Relaxed point defects in BaGd2O4 (Pnma)

Each is one defect in a periodic cell, named by the atoms that it adds and removes. Nearby atoms may have rearranged, and its site needn't be the most stable one. Unless it was free, the lattice is the bulk crystal's, which may come from another functional.

One interstitial He atom (Ba8Gd16HeO32), relaxed in r2SCAN with the lattice free:
57
Lattice="0 -7.0233 0 -10.4945 0 -0.0088 10.4842 10.5349 -12.3105" pbc="T T T"
O 1.261 6.15 -12.078
O 1.261 9.65 -12.078
O 4.496 6.14 -11.384
O 4.496 9.66 -11.384
Gd -0.792 2.626 -10.968
Gd 6.008 4.389 -10.983
Gd -0.792 6.151 -10.968
Gd 6.045 7.9 -10.924
Ba 2.601 7.9 -10.466
Ba 2.595 4.389 -10.449
O 7.457 2.64 -10.324
O 7.457 6.137 -10.324
O -0.2 4.389 -9.63
O -0.153 7.9 -9.638
O 5.087 0.877 -8.806
O 5.078 4.389 -8.826
O 2.226 2.646 -8.153
Ba -2.695 4.389 -8.198
O 2.226 6.131 -8.153
Ba -2.62 0.877 -7.94
Gd 0.809 0.877 -7.507
Gd 4.453 2.637 -7.487
Gd 0.773 4.389 -7.513
Gd 4.453 6.14 -7.487
O -0.719 -0.852 -7.065
O -0.719 2.606 -7.065
O -3.973 -0.891 -6.372
O -3.973 2.645 -6.372
He -1.954 4.389 -5.999
O 4.026 0.877 -5.914
O 4.038 4.389 -5.9
O 0.745 0.877 -5.199
O 0.725 4.388 -5.219
Gd -4.394 -2.635 -4.773
Gd -4.421 0.877 -4.788
Gd -0.771 -0.868 -4.74
Gd -0.771 2.621 -4.74
Ba 2.674 -0.881 -4.316
Ba 2.674 2.635 -4.316
O -2.19 0.877 -4.121
O -2.211 -2.635 -3.849
O -5.069 -0.876 -3.483
O -5.069 2.63 -3.483
O 0.234 -4.402 -2.669
O 0.234 -0.867 -2.669
O -7.443 -2.635 -2.03
O -7.434 0.877 -2.025
Ba -2.586 -4.387 -1.799
Ba -2.586 -0.882 -1.799
Gd -6.039 -4.386 -1.37
Gd 0.831 -2.635 -1.354
Gd -6.039 -0.884 -1.37
Gd 0.847 0.877 -1.337
O -4.515 -6.146 -0.927
O -4.503 -2.635 -0.902
O -1.195 -6.146 -0.21
O -1.208 -2.635 -0.213
